Relaxed structures from a DFT study of Ba on Sc's site in ScAl7N8 (Cm)

They can include metastable forms and reference structures, such as a clean host or a free molecule. Learned potentials proposed many of the starting structures, and made any amorphous part.

A periodic cell (Al28BaN32Sc3, charge -1), relaxed in r2SCAN:
64
Lattice="-5.0116 6.3218 5.4805 5.0116 6.3218 -5.4805 -5.0257 6.3218 -5.484" pbc="T T T"
Al -0.015 11.001 -8.199
N -0.659 9.431 -7.391
Al -2.534 9.459 -7.306
Al -2.435 12.644 -7.3
N -0.524 12.644 -7.319
N 1.918 6.321 -5.465
N -3.067 9.451 -5.451
Sc 0.028 9.482 -5.499
N 2.061 9.51 -5.499
Sc -5.008 12.643 -5.497
N -2.938 12.643 -5.475
N -3.065 15.837 -5.451
Al -0.165 6.321 -5.448
Al -5.043 9.5 -5.423
Al -5.041 15.787 -5.422
N -0.596 11.135 -4.56
Al -2.344 7.923 -4.509
Al 2.488 7.918 -4.519
N -5.626 11.018 -4.505
Al -2.47 11.065 -4.544
Al -2.471 14.222 -4.544
N -5.626 14.269 -4.505
N -0.482 7.882 -4.421
N -5.742 8.178 -4.372
N -5.743 17.108 -4.372
Al -4.976 11.034 -2.765
N -3.097 11.006 -2.751
Al -0.014 11.092 -2.791
Al -4.976 14.253 -2.766
N -3.097 14.28 -2.75
N -3.094 4.732 -2.744
Al 0.051 4.745 -2.676
N 1.93 4.751 -2.662
N -3.092 7.911 -2.745
Al 0.052 7.897 -2.677
N 1.93 7.893 -2.663
Al -5.026 7.963 -2.719
N -0.783 12.643 -2.198
N -0.653 6.322 -1.935
N -5.669 9.534 -1.91
Al -7.332 12.643 -1.878
N -5.444 12.644 -1.916
Al -2.588 12.643 -1.866
N -0.53 3.138 -1.808
Al -2.444 3.162 -1.829
Al -2.534 6.321 -1.848
Al -7.544 9.506 -1.826
Al -2.443 9.482 -1.829
N -0.528 9.504 -1.808
Al -5 6.321 0.006
N -3.057 6.322 0.006
Sc -4.982 9.483 -0.019
N -2.948 9.454 -0.019
Ba -9.847 12.643 -0.037
N -7.382 12.644 -0.01
Al -2.475 4.738 0.934
N -5.608 7.829 0.92
Al -2.475 7.904 0.935
Al -7.357 11.043 0.972
Al -2.525 11.045 0.964
N -5.494 11.082 1.06
Al -5.025 7.873 2.688
N -3.093 4.778 2.757
N -3.094 7.864 2.759

A periodic cell (Al28BaN32Sc3, charge +1), relaxed in r2SCAN:
64
Lattice="-5.0116 6.3218 5.4805 5.0116 6.3218 -5.4805 -5.0257 6.3218 -5.484" pbc="T T T"
Al 0.031 11.036 -8.165
N -0.656 9.467 -7.396
Al -2.527 9.476 -7.299
Al -2.44 12.643 -7.29
N -0.527 12.643 -7.308
Al -2.528 15.81 -7.299
Sc 0.021 9.454 -5.498
N 2.084 9.479 -5.464
Sc -5.023 12.643 -5.469
N -2.954 12.643 -5.47
N -2.696 6.322 -5.417
Al 0.018 6.321 -5.416
Al -4.989 9.496 -5.428
N -3.051 9.455 -5.449
Al -4.99 15.792 -5.428
N -3.051 15.832 -5.45
Al -2.485 11.063 -4.552
N -0.603 11.132 -4.577
Al -2.487 14.223 -4.551
N -0.531 7.827 -4.45
Al -2.412 7.915 -4.478
Al 2.531 7.919 -4.492
N -5.619 10.981 -4.492
N -5.62 14.305 -4.493
N -5.631 8.077 -4.386
N -5.631 17.213 -4.388
Al 0.036 11.006 -2.853
N -3.07 4.724 -2.692
Al 0.04 4.761 -2.687
N 1.931 4.753 -2.682
Al -4.98 7.929 -2.683
N -3.07 7.918 -2.691
Al 0.039 7.882 -2.687
N 1.93 7.889 -2.682
Al -5.004 11.016 -2.744
N -3.118 11.008 -2.748
Al -5.004 14.269 -2.746
N -3.117 14.278 -2.747
N -0.812 12.643 -2.417
N -0.631 6.321 -1.911
N -5.669 9.497 -1.914
Al -2.679 12.643 -1.921
N -0.52 3.125 -1.808
Al -2.438 3.154 -1.81
Al -2.51 6.321 -1.818
Al -2.438 9.489 -1.811
N -0.52 9.517 -1.807
Al -7.368 12.643 -1.833
N -5.474 12.643 -1.817
Ba -0.016 12.647 -0.334
Al -4.987 6.322 -0.001
N -3.043 6.321 0.032
Sc -4.991 9.511 -0.018
N -2.929 9.486 0.016
N -2.995 12.643 -0.002
Al -2.464 4.734 0.947
N -5.616 7.833 0.903
Al -2.465 7.909 0.947
Al -2.479 11.045 0.988
Al -7.426 11.051 1.001
N -5.544 11.138 1.031
Al -4.975 7.958 2.627
N -3.085 4.777 2.778
N -3.084 7.866 2.778

A periodic cell (Al28BaN32Sc3, charge +1, atomic moments summing to 1.5 μB), relaxed in r2SCAN:
64
Lattice="-5.0116 6.3218 5.4805 5.0116 6.3218 -5.4805 -5.0257 6.3218 -5.484" pbc="T T T"
Al 0.012 11.013 -8.217
N -0.648 9.453 -7.408
Al -2.516 9.466 -7.318
Al -2.443 12.629 -7.293
N -0.525 12.63 -7.307
Al -2.539 15.799 -7.303
N 1.968 6.326 -5.467
N -3.046 9.447 -5.452
Sc -0.004 9.498 -5.505
N 2.043 9.502 -5.488
Al -4.977 9.574 -5.464
N -2.951 12.634 -5.471
Sc -5.02 12.658 -5.487
N -3.041 15.816 -5.456
Al -0.054 6.309 -5.438
Al -5.007 15.804 -5.422
Al -2.347 7.897 -4.506
Al 2.389 7.932 -4.501
N -5.627 11.001 -4.501
Al -2.48 11.067 -4.535
N -0.602 11.152 -4.513
Al -2.482 14.215 -4.547
N -5.62 14.297 -4.499
N -0.482 7.853 -4.449
N -5.668 17.201 -4.43
N -5.76 8.259 -4.313
Al -4.987 11.023 -2.761
Al 0.042 10.999 -2.793
Al -4.987 14.256 -2.758
N -3.078 4.719 -2.729
N 1.937 4.743 -2.685
Al 0.052 4.751 -2.699
N -3.075 7.895 -2.736
Al 0.034 7.877 -2.678
N 1.916 7.877 -2.669
N -3.106 11.004 -2.741
N -3.1 14.264 -2.744
Al -4.966 7.913 -2.639
N -0.796 12.633 -2.286
N -0.641 6.307 -1.926
N -5.669 9.486 -1.949
Al -7.336 12.63 -1.855
N -5.444 12.632 -1.871
Al -2.686 12.636 -1.877
N -0.524 3.125 -1.8
Al -2.45 3.158 -1.827
Al -2.516 6.299 -1.836
Al -2.439 9.473 -1.82
N -0.526 9.491 -1.805
Ba 0.075 0.16 -0.125
Al -4.985 6.316 0.015
N -3.048 6.317 0.017
Sc -5.003 9.487 -0.025
N -2.955 9.46 -0.008
N -7.542 12.632 0.003
Al -2.479 4.737 0.939
N -5.609 7.82 0.938
Al -2.466 7.903 0.938
Al -7.397 11.046 0.97
Al -2.482 11.029 0.964
N -5.521 11.099 1.035
Al -4.971 7.947 2.652
N -3.079 4.762 2.773
N -3.081 7.858 2.772

A periodic cell (Al28BaN32Sc3, charge +3), relaxed in r2SCAN:
64
Lattice="-5.0116 6.3218 5.4805 5.0116 6.3218 -5.4805 -5.0257 6.3218 -5.484" pbc="T T T"
N -1.073 11.904 -9.44
N -1.208 13.212 -9.287
Al 0.048 11.131 -8.038
N -0.606 9.507 -7.495
Al -2.454 9.458 -7.402
Al -2.442 12.603 -7.191
N -0.49 12.581 -7.008
Al -4.705 9.951 -5.785
Ba -4.835 7.1 -5.688
Al -4.828 15.617 -5.669
N 2.12 9.386 -5.465
N -2.954 9.458 -5.504
Sc 0.027 9.496 -5.536
N -3.008 15.834 -5.503
N -3.038 12.616 -5.416
N -5.575 10.894 -4.562
N -0.443 7.839 -4.478
Al 2.164 7.761 -4.52
Al -2.297 7.898 -4.499
Al -2.399 11.089 -4.507
N -0.538 11.096 -4.489
Al -2.455 14.195 -4.545
N -5.597 14.474 -4.524
N -3.089 4.729 -2.751
Al 0.006 4.785 -2.775
N -3.103 7.87 -2.754
Al -4.935 10.981 -2.813
N -3.064 10.995 -2.758
Al 0.054 11.066 -2.75
Al -4.93 14.28 -2.787
N -3.057 14.257 -2.764
N 1.891 4.745 -2.658
Al 0.015 7.847 -2.698
N 1.894 7.845 -2.626
Al -4.993 7.756 -2.501
N -0.697 12.643 -2.158
N -5.636 9.412 -2.052
N -5.491 12.628 -2.026
N -0.504 3.152 -1.875
N -0.633 6.299 -1.904
Al -7.496 9.474 -1.899
Al -7.358 12.609 -1.949
Al -2.574 12.622 -1.897
Al -2.431 3.126 -1.835
Al -2.504 6.298 -1.826
Al -2.446 9.486 -1.835
N -0.528 9.478 -1.847
Sc -5.008 9.487 -0.089
Al -5.204 12.625 -0.099
N -3.251 12.62 -0.109
N -7.535 12.653 -0.065
N -2.92 9.53 -0.001
N -2.935 6.311 0.058
Sc -0.095 6.382 0.067
Al -4.887 6.293 0.173
Al -2.433 4.651 0.935
N -5.597 7.846 0.893
Al -2.452 7.969 0.939
Al -7.417 11.074 0.93
Al -2.749 11.149 0.914
N -5.54 11.103 0.969
Al -4.991 7.906 2.585
N -3.05 4.723 2.731
N -3.083 7.876 2.735

A periodic cell (Al28BaN32Sc3, charge +3, atomic moments summing to 2.9 μB), relaxed in r2SCAN:
64
Lattice="-5.0116 6.3218 5.4805 5.0116 6.3218 -5.4805 -5.0257 6.3218 -5.484" pbc="T T T"
Al 0.055 11.033 -8.117
N -0.658 9.473 -7.437
Al -2.533 9.479 -7.321
Al -2.459 12.644 -7.298
N -0.532 12.643 -7.326
Al -2.532 15.808 -7.32
N -2.586 6.322 -5.469
Al 0.069 6.322 -5.452
N 2.065 6.322 -5.466
N -3.042 9.455 -5.461
Sc -0.022 9.487 -5.512
N 2.031 9.502 -5.486
Al -4.967 9.581 -5.483
N -2.964 12.643 -5.48
Al -4.966 15.706 -5.482
N -3.042 15.831 -5.461
N -0.511 7.81 -4.484
Al -2.37 7.964 -4.48
Al 2.426 7.957 -4.503
N -5.633 10.985 -4.49
Al -2.486 11.081 -4.547
N -0.606 11.15 -4.526
Al -2.486 14.205 -4.547
N -5.633 14.302 -4.49
N -5.707 8.237 -4.346
N -5.708 17.05 -4.346
Al -4.98 11.03 -2.753
Al 0.051 11 -2.818
Al -4.98 14.257 -2.753
N -3.073 4.736 -2.731
Al 0.033 4.771 -2.699
N 1.918 4.75 -2.689
N -3.073 7.907 -2.732
Al 0.033 7.872 -2.698
N 1.918 7.893 -2.689
N -3.096 11.021 -2.744
N -3.096 14.265 -2.745
Al -4.956 7.932 -2.636
N -0.744 12.643 -2.256
N -5.669 9.492 -1.956
N -0.637 6.321 -1.925
Al -7.345 12.643 -1.916
Al -2.647 12.643 -1.898
N -0.527 3.143 -1.811
Al -2.448 3.154 -1.817
Al -2.504 6.321 -1.825
Al -2.447 9.489 -1.817
N -0.527 9.5 -1.811
N -5.459 12.643 -1.825
Al -4.988 6.321 0.013
N -3.054 6.321 0.013
Sc -0.009 6.322 0.004
Sc -5.033 9.478 -0.031
N -2.981 9.463 -0.006
Ba -9.996 12.643 -0.038
Al -2.486 4.741 0.932
Al -2.486 7.902 0.932
N -5.617 7.815 0.954
Al -7.381 11 1.001
Al -2.586 11.008 0.978
N -5.523 11.155 0.996
Al -4.961 7.965 2.662
N -3.078 4.771 2.774
N -3.078 7.871 2.774

A periodic cell (Al28BaN32Sc3, atomic moments summing to 0.7 μB), relaxed in r2SCAN:
64
Lattice="-5.0116 6.3218 5.4805 5.0116 6.3218 -5.4805 -5.0257 6.3218 -5.484" pbc="T T T"
Al 0.009 11.027 -8.192
N -0.65 9.454 -7.388
Al -2.522 9.474 -7.297
Al -2.433 12.647 -7.291
N -0.523 12.647 -7.309
N -2.531 6.326 -5.467
N 1.966 6.326 -5.466
Sc 0.023 9.477 -5.494
N 2.069 9.502 -5.48
Sc -5.01 12.647 -5.483
N -2.941 12.648 -5.467
Al -0.084 6.327 -5.424
Al -5.015 9.5 -5.41
N -3.058 9.458 -5.449
Al -5.015 15.793 -5.41
N -3.059 15.838 -5.45
Al -2.481 11.064 -4.552
Al -2.481 14.232 -4.551
Al -2.385 7.91 -4.499
Al 2.516 7.931 -4.498
N -5.618 11.01 -4.494
N -0.601 11.148 -4.548
N -5.618 14.284 -4.494
N -0.509 7.867 -4.431
N -5.687 8.13 -4.383
N -5.688 17.163 -4.382
Al -4.984 11.026 -2.754
Al 0.035 11.019 -2.824
Al -4.985 14.268 -2.752
N -3.08 4.733 -2.718
Al 0.047 4.758 -2.683
N 1.932 4.755 -2.668
Al -5.002 7.946 -2.713
N -3.079 7.919 -2.717
Al 0.047 7.893 -2.682
N 1.932 7.896 -2.668
N -3.097 11.013 -2.747
N -3.099 14.283 -2.747
N -0.815 12.648 -2.357
N -0.641 6.325 -1.921
N -5.661 9.519 -1.908
N -5.442 12.646 -1.867
Al -2.679 12.648 -1.881
N -0.525 3.138 -1.799
Al -2.442 3.171 -1.816
Al -2.522 6.325 -1.834
Al -7.533 9.499 -1.817
Al -2.442 9.481 -1.815
N -0.524 9.514 -1.799
Al -7.332 12.648 -1.848
Al -4.99 6.326 -0.001
N -3.05 6.325 0.021
Sc -4.988 9.496 -0.014
N -2.942 9.47 0.002
Al -2.462 4.742 0.94
N -5.613 7.825 0.932
Al -2.462 7.908 0.94
Al -2.496 11.042 0.982
Al -7.396 11.064 0.98
N -5.52 11.107 1.048
Al -4.977 7.955 2.657
N -3.079 4.783 2.77
N -3.08 7.868 2.769
Ba -4.92 6.327 5.277

A periodic cell (Al28BaN32Sc3, charge +2, atomic moments summing to 2.2 μB), relaxed in r2SCAN:
64
Lattice="-5.0116 6.3218 5.4805 5.0116 6.3218 -5.4805 -5.0257 6.3218 -5.484" pbc="T T T"
Al 0.06 11.034 -8.129
N -0.651 9.474 -7.438
Al -2.526 9.473 -7.318
Al -2.45 12.643 -7.293
N -0.524 12.643 -7.32
N 1.986 6.32 -5.465
N -3.032 9.455 -5.459
Sc -0.016 9.491 -5.508
N 2.036 9.503 -5.49
Al -4.958 9.56 -5.474
Sc -5.024 12.644 -5.478
N -2.953 12.642 -5.474
Al -4.958 15.726 -5.474
N -3.033 15.832 -5.459
Al -0.055 6.322 -5.448
Al -2.36 7.903 -4.514
N -0.491 7.853 -4.455
Al 2.397 7.943 -4.507
N -5.625 10.978 -4.503
Al -2.477 11.073 -4.544
N -0.597 11.155 -4.521
Al -2.478 14.213 -4.544
N -5.625 14.308 -4.502
N -5.731 8.231 -4.344
N -5.73 17.056 -4.345
Al -4.981 11.031 -2.762
Al 0.057 11.007 -2.81
Al -4.981 14.256 -2.761
N -3.066 4.734 -2.738
Al 0.041 4.761 -2.692
N 1.926 4.751 -2.678
N -3.066 7.908 -2.739
Al 0.041 7.881 -2.691
N 1.926 7.892 -2.678
N -3.096 11.018 -2.746
N -3.096 14.27 -2.746
Al -4.951 7.93 -2.647
N -0.77 12.643 -2.258
N -5.662 9.491 -1.958
N -0.629 6.321 -1.921
Al -7.349 12.643 -1.858
N -5.452 12.644 -1.871
Al -2.686 12.644 -1.883
N -0.521 3.134 -1.802
Al -2.443 3.158 -1.823
Al -2.5 6.321 -1.836
Al -7.537 9.492 -1.836
Al -2.442 9.485 -1.824
N -0.521 9.508 -1.802
Al -4.978 6.322 0.017
N -3.043 6.322 0.009
Sc -5.027 9.475 -0.028
N -2.975 9.462 -0.011
N -7.601 12.643 -0.005
Al -2.478 4.739 0.932
Al -2.478 7.905 0.932
N -5.609 7.811 0.96
Al -2.614 11.021 0.973
Al -7.373 11.062 0.966
N -5.503 11.113 1.025
Al -4.954 7.958 2.67
N -3.072 4.771 2.766
N -3.072 7.871 2.766
Ba -4.984 6.323 5.437

A periodic cell (Al56BaN64Sc7, charge -1), relaxed in r2SCAN:
128
Lattice="-10.0372 -6.3218 -0.0035 10.0372 -6.3218 0.0035 0.0141 -6.3218 10.9645" pbc="T T T"
N 1.986 -9.502 0.031
Al -5.172 -6.322 0.028
N -3.078 -6.322 0.016
N 2.075 -6.322 0.007
Al 5.06 -6.322 0.042
N 7.001 -6.322 0.021
N 1.986 -3.142 0.032
Al 0.002 -9.451 0.066
Al 0.002 -3.193 0.067
Al -2.496 -7.896 0.94
Al -2.496 -4.748 0.94
Al -2.475 -11.03 0.966
Al 2.7 -11.038 0.979
Al -7.337 -7.928 0.976
N -5.473 -7.898 1.042
N -0.596 -7.947 1
Al 2.555 -7.891 0.952
Al 7.562 -7.936 0.97
N 4.434 -7.802 1.004
Al 2.555 -4.753 0.952
N 4.435 -4.842 1.003
N -5.473 -4.746 1.042
N -0.596 -4.697 1.001
N -0.677 -10.786 1.115
N -0.677 -1.858 1.116
N 1.956 -11.056 2.746
N -8.081 -7.911 2.743
Al -4.991 -11.081 2.761
N -3.097 -11.077 2.782
Al 0.029 -11.014 2.771
Al -4.928 -7.897 2.788
N -3.037 -7.888 2.786
Al 0.027 -7.917 2.754
N 1.943 -7.923 2.761
Al 5.045 -7.885 2.765
N 6.939 -7.888 2.786
N -3.037 -4.756 2.786
Al -4.928 -4.747 2.788
Al 0.027 -4.727 2.754
N 1.943 -4.721 2.762
Al 0.029 -1.631 2.772
N -5.624 -6.322 3.548
Al 2.527 -12.644 3.641
N -0.607 -9.46 3.594
Al 2.505 -6.322 3.645
N 4.383 -6.322 3.558
N -0.607 -3.184 3.595
Al -2.433 -12.644 3.657
N -0.508 -12.644 3.669
Al -7.443 -9.48 3.66
N -5.531 -9.483 3.679
Al -2.486 -9.488 3.654
Al 2.594 -9.486 3.663
N 4.506 -9.483 3.683
Al 7.551 -9.477 3.658
Al -2.403 -6.322 3.674
N -0.496 -6.322 3.665
Sc 0.032 -15.787 5.492
Sc -5.006 -12.644 5.481
N -2.934 -12.644 5.486
Al 0.046 -12.644 5.515
N 2.001 -12.644 5.501
Sc 5.03 -12.644 5.491
N -7.94 -9.481 5.485
Al -4.972 -9.483 5.514
N -3.025 -9.486 5.503
Sc 0.032 -9.501 5.491
N 2.097 -9.485 5.488
Al 5.065 -9.483 5.517
N 7.012 -9.48 5.507
N -2.935 -6.322 5.492
Al 0.045 -6.322 5.498
N 2.001 -6.322 5.505
Al -2.444 -14.21 6.428
Al 2.565 -14.237 6.437
Al -7.466 -11.05 6.428
Al -2.444 -11.077 6.428
Al 2.565 -11.051 6.437
Al 7.587 -11.073 6.435
Al -2.451 -7.893 6.431
Al 2.571 -7.916 6.432
N -0.568 -7.832 6.414
N -0.568 -4.812 6.413
N -0.566 -14.122 6.48
N -0.566 -11.165 6.48
N -5.586 -10.966 6.462
N 4.441 -10.972 6.474
N -5.596 -7.993 6.469
N 4.451 -7.999 6.466
Al -4.933 -14.26 8.205
N -3.04 -14.253 8.231
Al 0.032 -14.202 8.242
N 1.946 -14.212 8.249
N -8.092 -11.099 8.244
Al 0.032 -11.084 8.242
N 1.947 -11.076 8.249
Al -4.933 -11.027 8.205
N -3.04 -11.035 8.231
Al 5.045 -11.035 8.232
N 6.935 -11.028 8.233
Al -4.992 -7.931 8.228
N -3.102 -7.938 8.229
Al 0.018 -7.875 8.178
N 1.945 -7.867 8.248
Al 0.019 -4.768 8.177
N -0.748 -6.321 8.766
N -5.417 -12.644 9.041
N -0.635 -12.644 9.028
N -5.651 -9.498 9.016
N 4.386 -9.468 9.019
Al -2.418 -15.813 9.139
N -0.498 -15.817 9.148
Al 2.506 -15.819 9.133
Al -7.3 -12.644 9.081
Al -2.533 -12.644 9.144
Al 2.592 -12.644 9.15
Al 7.498 -12.644 9.095
Al -2.418 -9.474 9.139
N -0.498 -9.47 9.149
Al 2.506 -9.469 9.134
N 4.506 -12.644 9.151
N -2.938 -15.795 10.948
Sc 5.06 -15.77 10.946
Ba -9.808 -12.644 10.918
N -2.938 -9.492 10.948
Sc 5.06 -9.518 10.946
N -7.328 -12.644 10.956
Sc 0.01 -12.644 10.955

A periodic cell (Al56BaN64Sc7, charge +1, atomic moments summing to 1.5 μB), relaxed in r2SCAN:
128
Lattice="-10.0372 -6.3218 -0.0035 10.0372 -6.3218 0.0035 0.0141 -6.3218 10.9645" pbc="T T T"
N 1.976 -9.505 0.034
Al 0.05 -9.374 0.022
N -7.564 -6.326 0.008
Al -5.047 -6.321 0.036
N -3.051 -6.313 0.019
Sc -0.005 -6.301 -0.001
N 2.071 -6.326 0.008
Al 5.034 -6.325 0.042
N 7.013 -6.309 0.013
N 2.001 -3.154 0.032
Al 0.032 -3.165 0.064
Al -2.506 -7.894 0.948
Al -2.478 -4.73 0.95
Al 2.682 -11.056 0.981
Al -2.598 -11.019 0.976
N -0.607 -7.958 0.999
Al -7.391 -7.913 0.976
Al 2.558 -7.887 0.96
Al 7.585 -7.93 0.969
N -5.516 -7.85 1.027
N 4.435 -7.81 1
N -5.501 -4.781 1.021
Al 2.554 -4.758 0.959
N 4.444 -4.839 1.006
N -0.586 -4.661 1
N -0.612 -1.747 1.05
N -0.719 -10.696 1.174
N -3.113 -11.08 2.788
N 1.953 -11.06 2.752
N -8.081 -7.917 2.758
Al -4.955 -7.891 2.78
N -3.057 -7.887 2.778
Al 0.027 -7.907 2.753
N 1.933 -7.924 2.762
Al 5.047 -7.884 2.762
N 6.949 -7.883 2.77
Al -4.943 -4.75 2.78
N -3.049 -4.753 2.777
Al 5.023 -4.762 2.778
Al 0.029 -4.722 2.756
N 1.941 -4.728 2.767
Al 0.042 -1.619 2.752
Al 0.067 -11.046 2.85
N -5.63 -6.318 3.549
Al 2.53 -12.656 3.65
N -0.634 -9.477 3.552
N 4.378 -6.329 3.562
N -0.618 -3.167 3.565
Al -2.441 -12.648 3.664
N -0.514 -12.648 3.669
Al -7.452 -9.486 3.667
N -5.54 -9.482 3.681
Al -2.527 -9.485 3.654
Al 2.59 -9.479 3.668
N 4.498 -9.481 3.675
Al 7.539 -9.475 3.65
Al -2.428 -6.319 3.671
N -0.514 -6.323 3.668
Al 2.502 -6.325 3.651
Sc 0.01 -15.787 5.471
Sc -5.008 -12.645 5.483
N -2.935 -12.642 5.487
Al 0.045 -12.647 5.523
N 1.993 -12.647 5.503
Sc 5.009 -12.644 5.492
N -7.963 -9.49 5.492
Al -4.985 -9.487 5.518
N -3.028 -9.486 5.505
Sc -0.005 -9.484 5.482
N 2.06 -9.481 5.488
Al 5.056 -9.478 5.513
N 7.005 -9.473 5.501
N -2.955 -6.321 5.49
Al 0.04 -6.317 5.496
N 1.984 -6.324 5.51
Al -2.453 -14.208 6.428
Al 2.552 -14.243 6.436
Al -7.468 -11.056 6.426
Al -2.452 -11.079 6.431
Al 7.552 -11.065 6.418
Al 2.549 -11.048 6.432
Al -2.487 -7.891 6.426
Al 2.565 -7.915 6.429
N -0.595 -7.808 6.45
N -0.597 -4.821 6.428
N -0.57 -14.13 6.481
N -0.565 -11.153 6.474
N -5.592 -10.973 6.475
N 4.427 -10.965 6.465
N -5.608 -8 6.47
N 4.441 -7.995 6.471
Al -9.986 -11.013 8.134
Al -4.946 -14.252 8.212
N -3.048 -14.245 8.235
Al 0.034 -14.194 8.236
Al 0.038 -11.089 8.239
N 1.946 -11.078 8.249
Al -4.942 -11.036 8.219
N -3.045 -11.038 8.237
Al 5.022 -11.027 8.221
N 6.923 -11.024 8.226
Al 0.058 -7.957 8.168
Al -5.013 -7.941 8.224
N -3.114 -7.941 8.229
N 1.943 -14.22 8.255
N -8.1 -11.102 8.254
N 1.943 -7.872 8.257
N -0.783 -6.326 8.672
N -0.626 -12.644 9.035
N -5.648 -9.502 9.031
N 4.386 -9.466 9.018
Al -2.448 -15.805 9.141
Al 2.52 -15.818 9.135
Al -7.321 -12.652 9.109
N -5.445 -12.645 9.095
Al -2.519 -12.641 9.136
Al 2.589 -12.646 9.149
N 4.515 -12.644 9.149
Al 7.38 -12.643 9.082
Al -2.423 -9.48 9.143
Al 2.513 -9.481 9.137
N -0.516 -15.826 9.159
N -0.501 -9.473 9.154
Ba 0.102 -18.787 10.821
N -2.965 -15.789 10.956
Sc -4.971 -9.458 10.953
N -2.922 -9.478 10.958
Sc 5.011 -9.492 10.952

A periodic cell (Al56BaN64Sc7, charge +3, atomic moments summing to 2.9 μB), relaxed in r2SCAN:
128
Lattice="-10.0372 -6.3218 -0.0035 10.0372 -6.3218 0.0035 0.0141 -6.3218 10.9645" pbc="T T T"
N 1.999 -9.495 0.019
N -7.612 -6.322 0.007
Al -4.936 -6.322 0.018
N -3.007 -6.322 0.008
Al 5.037 -6.322 0.025
N 7.059 -6.322 0.013
N 2 -3.149 0.02
Al -2.472 -7.908 0.944
Al -2.472 -4.735 0.944
Al -2.584 -11.015 0.972
Al 2.653 -10.997 1.003
Al -7.384 -7.968 1
N -0.583 -7.983 0.992
Al 7.454 -7.95 0.975
Al 2.574 -7.873 0.955
N -5.541 -7.811 0.991
N 4.461 -7.812 0.988
N -5.541 -4.832 0.991
Al 2.574 -4.77 0.956
N 4.461 -4.831 0.987
N -0.582 -4.661 0.991
N -0.675 -10.732 1.133
N -0.674 -1.912 1.132
N -8.087 -7.911 2.749
Al 0.044 -7.908 2.749
Al 0.044 -4.735 2.749
Al -5.004 -11.082 2.764
N -3.1 -11.079 2.774
N 1.95 -11.055 2.752
Al 0.071 -11.034 2.849
Al -9.967 -7.931 2.844
Al -4.956 -7.883 2.767
N -3.06 -7.888 2.755
N 1.947 -7.92 2.754
Al 5.033 -7.883 2.767
N 6.937 -7.886 2.777
Al -4.956 -4.761 2.767
N -3.06 -4.755 2.755
N 1.947 -4.724 2.754
N -0.635 -9.475 3.536
N -5.631 -6.322 3.537
N -0.635 -3.168 3.535
Al -2.528 -9.482 3.646
Al 7.509 -9.483 3.649
Al 2.508 -6.322 3.648
N 4.382 -6.322 3.552
Al -2.449 -12.643 3.663
N -0.515 -12.643 3.651
Al 2.539 -12.644 3.654
Al -7.443 -9.495 3.669
N -5.537 -9.476 3.66
Al 2.594 -9.47 3.672
N 4.5 -9.488 3.664
Al -2.43 -6.322 3.659
N -0.511 -6.321 3.659
Sc -5.004 -12.644 5.475
N -2.931 -12.644 5.481
Al 0.051 -12.644 5.525
N 1.993 -12.644 5.493
Sc 5.015 -12.644 5.482
N -7.979 -9.486 5.479
Al -4.977 -9.484 5.507
N -3.023 -9.487 5.493
Sc -0.008 -9.482 5.473
N 2.058 -9.479 5.483
Al 5.06 -9.482 5.511
N 7.015 -9.479 5.497
Sc 10.029 -9.485 5.476
N -2.948 -6.322 5.478
Al 0.045 -6.322 5.494
N 1.986 -6.322 5.503
Al -2.45 -14.209 6.42
Al 2.557 -14.241 6.423
Al -2.45 -11.078 6.42
Al 7.552 -11.073 6.417
Al -7.465 -11.05 6.407
Al 2.558 -11.047 6.423
Al -2.485 -7.892 6.413
Al 2.573 -7.916 6.411
N -0.562 -14.138 6.467
N -0.562 -11.15 6.466
N -5.591 -10.972 6.466
N 4.435 -10.967 6.461
N -5.602 -7.999 6.457
N 4.447 -7.993 6.469
N -0.593 -7.807 6.451
N -0.593 -4.837 6.451
Al -9.965 -11.005 8.149
Al -4.939 -14.256 8.207
N -3.043 -14.242 8.231
Al 0.054 -14.194 8.221
N 1.956 -14.214 8.243
N -8.085 -11.093 8.248
Al 0.054 -11.094 8.22
N 1.957 -11.074 8.243
Al -4.939 -11.032 8.207
N -3.043 -11.046 8.231
Al 5.037 -11.032 8.213
N 6.942 -11.029 8.227
Al 0.072 -7.961 8.153
Al -5 -7.935 8.209
N -3.096 -7.937 8.223
N 1.952 -7.873 8.252
N -0.732 -6.322 8.721
Al -7.329 -12.644 9.042
N -0.602 -12.644 9.027
N -5.634 -9.495 9.015
N 4.404 -9.471 9.018
Al -2.432 -15.803 9.13
Al 2.537 -15.804 9.114
N -5.459 -12.644 9.124
Al -2.488 -12.644 9.114
Al 2.601 -12.644 9.137
N 4.53 -12.644 9.142
Al 7.393 -12.644 9.07
Al -2.432 -9.484 9.13
Al 2.537 -9.484 9.114
N -0.5 -15.82 9.151
N -0.499 -9.468 9.151
Ba -9.985 -12.643 10.924
Sc -5.002 -9.481 10.936
Sc 5.035 -9.484 10.939
N -2.945 -15.793 10.951
Al 0.089 -15.709 10.962
Sc 0.017 -12.644 10.954
N 2.093 -12.643 10.963
Al 0.09 -9.578 10.962
N -2.945 -9.494 10.951
